Relaxed surfaces of AlVFeRu (F-43m)

Miller indices refer to the conventional cell with roughly a = 5.8 Å. A slab's termination, or an adsorbate's site, needn't be the most stable one. Unless it was free, the lattice is the bulk crystal's, which may come from another functional.

A (110) slab (7 Al, 7 Fe, 7 Ru and 7 V atoms), relaxed in r2SCAN:
28
Lattice="4.1201 0 0 0 5.8267 0 0 0 26.9203" pbc="T T F"
Al 0 0.041 7.115
Ru 2.06 4.388 7.33
Fe 2.06 1.433 7.425
V 0 2.892 7.397
V 2.06 0.003 9.275
Ru 0 1.444 9.344
Fe 0 4.364 9.312
Al 2.06 2.925 9.361
Fe 2.06 1.456 11.411
V 0 2.907 11.4
Ru 2.06 4.369 11.402
Al 0 5.818 11.405
V 2.06 0.004 13.46
Ru 0 1.458 13.46
Al 2.06 2.918 13.46
Fe 0 4.372 13.46
Fe 2.06 1.456 15.509
V 0 2.907 15.52
Ru 2.06 4.369 15.518
Al 0 5.818 15.516
V 2.06 0.003 17.645
Ru 0 1.444 17.576
Al 2.06 2.925 17.559
Fe 0 4.364 17.609
Fe 2.06 1.433 19.495
V 0 2.892 19.523
Ru 2.06 4.388 19.59
Al 0 0.041 19.806

A (111) slab (10 Al, 10 Fe, 10 Ru and 10 V atoms), relaxed in r2SCAN with the first 18 atoms held:
40
Lattice="4.1201 0 0 0 7.1362 0 0 0 31.3803" pbc="T T F"
Ru 2.06 1.189 12.326
Ru 0 4.757 12.326
V 0 0 13.167
V 2.06 3.568 13.167
Fe 0 2.379 14.008
Fe 2.06 5.947 14.008
Al 2.06 1.189 14.849
Al 0 4.757 14.849
Ru 0 0 15.69
Ru 2.06 3.568 15.69
V 0 2.379 16.531
V 2.06 5.947 16.531
Fe 2.06 1.189 17.372
Fe 0 4.757 17.372
Al 0 0 18.213
Al 2.06 3.568 18.213
Ru 0 2.379 19.054
Ru 2.06 5.947 19.054
Fe 0 4.75 7.684
Al 0 0.064 8.139
Al 2.06 3.419 8.056
Ru 2.06 5.916 8.943
Ru 0 2.386 9.004
V 2.06 1.149 9.747
V 0 4.797 9.804
Fe 0 0.002 10.687
Fe 2.06 3.566 10.684
Al 0 2.38 11.486
Al 2.06 5.947 11.477
V 2.06 1.194 19.888
V 0 4.763 19.883
Fe 2.06 3.576 20.712
Fe 0 7.13 20.792
Al 0 2.365 21.531
Al 2.06 5.92 21.658
Ru 0 4.741 22.406
Ru 2.06 1.16 22.46
V 2.06 3.478 23.085
V 0 7.076 23.086
Fe 0 2.658 23.874

A (331) slab (8 Al, 8 Fe, 8 Ru and 8 V atoms), relaxed in r2SCAN with the first 12 atoms held:
32
Lattice="4.1201 0 0 2.0601 8.9796 0 0 0 24.9197" pbc="T T F"
Ru 2.06 5.199 10.622
V 4.12 3.781 10.956
Fe 2.06 2.363 11.29
Al 4.12 0.945 11.624
Ru 4.12 8.507 11.959
V 2.06 7.089 12.293
Fe 4.12 5.671 12.627
Al 2.06 4.253 12.961
Ru 4.12 2.836 13.295
V 2.06 1.418 13.63
Fe 0 0 13.964
Al 4.12 7.562 14.298
Fe 2.06 1.201 7.569
Al 2.06 8.885 7.57
Ru 4.12 7.511 7.995
V 2.06 6.152 8.421
Fe 4.12 4.735 8.765
Al 2.06 3.341 8.87
Ru 4.12 1.915 9.285
V 2.06 0.517 9.536
Fe 2.06 7.981 9.958
Al 4.12 6.63 10.314
Ru 2.06 6.14 14.634
V 4.12 4.769 14.951
Fe 2.06 3.328 15.335
Al 4.12 1.852 15.696
Ru 2.06 0.471 15.979
V 2.06 8.004 16.232
Fe 4.12 6.608 16.521
Ru 4.12 3.912 17.155
Al 2.06 5.415 17.194
V 2.06 2.601 17.388

A (311) slab (14 Al, 14 Fe, 14 Ru and 14 V atoms), relaxed in r2SCAN with the first 22 atoms held:
56
Lattice="7.1362 0 0 2.3787 7.8894 0 0 0 26.8577" pbc="T T F"
Al 0 0 11.233
Al 1.189 3.945 11.233
Fe 4.757 0.717 11.672
Fe 5.947 4.662 11.672
V 2.379 1.434 12.111
V 3.568 5.379 12.111
Ru 7.136 2.152 12.55
Ru 8.326 6.096 12.55
Al 4.757 2.869 12.99
Al 5.947 6.814 12.99
Fe 2.379 3.586 13.429
Fe 3.568 7.531 13.429
V 5.947 0.359 13.868
V 7.136 4.303 13.868
Ru 3.568 1.076 14.307
Ru 4.757 5.021 14.307
Al 1.189 1.793 14.746
Al 2.379 5.738 14.746
Fe 5.947 2.51 15.186
Fe 7.136 6.455 15.186
V 3.568 3.227 15.625
V 4.757 7.172 15.625
Ru 3.704 5.34 7.499
Al 8.449 6.071 7.647
Al 7.225 2.101 7.805
Fe 4.924 2.91 8.383
Fe 6.092 6.687 8.401
V 2.446 3.642 8.677
V 3.606 7.428 8.661
Ru 5.99 0.334 8.993
Ru 7.215 4.287 8.966
Al 3.558 1.082 9.323
Al 4.831 4.997 9.589
Fe 1.233 1.776 9.916
Fe 2.434 5.727 9.902
V 5.953 2.488 10.288
V 7.143 6.473 10.29
Ru 3.555 3.202 10.804
Ru 4.762 7.202 10.804
Ru 1.225 3.953 16.059
Ru 2.406 7.863 16.061
Al 4.769 0.697 16.473
Al 5.968 4.668 16.458
Fe 2.378 1.431 17.005
Fe 3.615 5.368 16.979
V 7.089 2.145 17.307
V 8.332 6.118 17.522
Ru 4.708 2.856 17.869
Ru 5.931 6.837 17.881
Al 2.35 3.744 18.393
Al 3.488 7.419 18.389
Fe 5.963 0.429 18.545
Fe 7.024 4.237 18.575
V 3.32 1.154 18.927
V 4.924 4.964 18.963
Ru 0.873 1.908 19.349
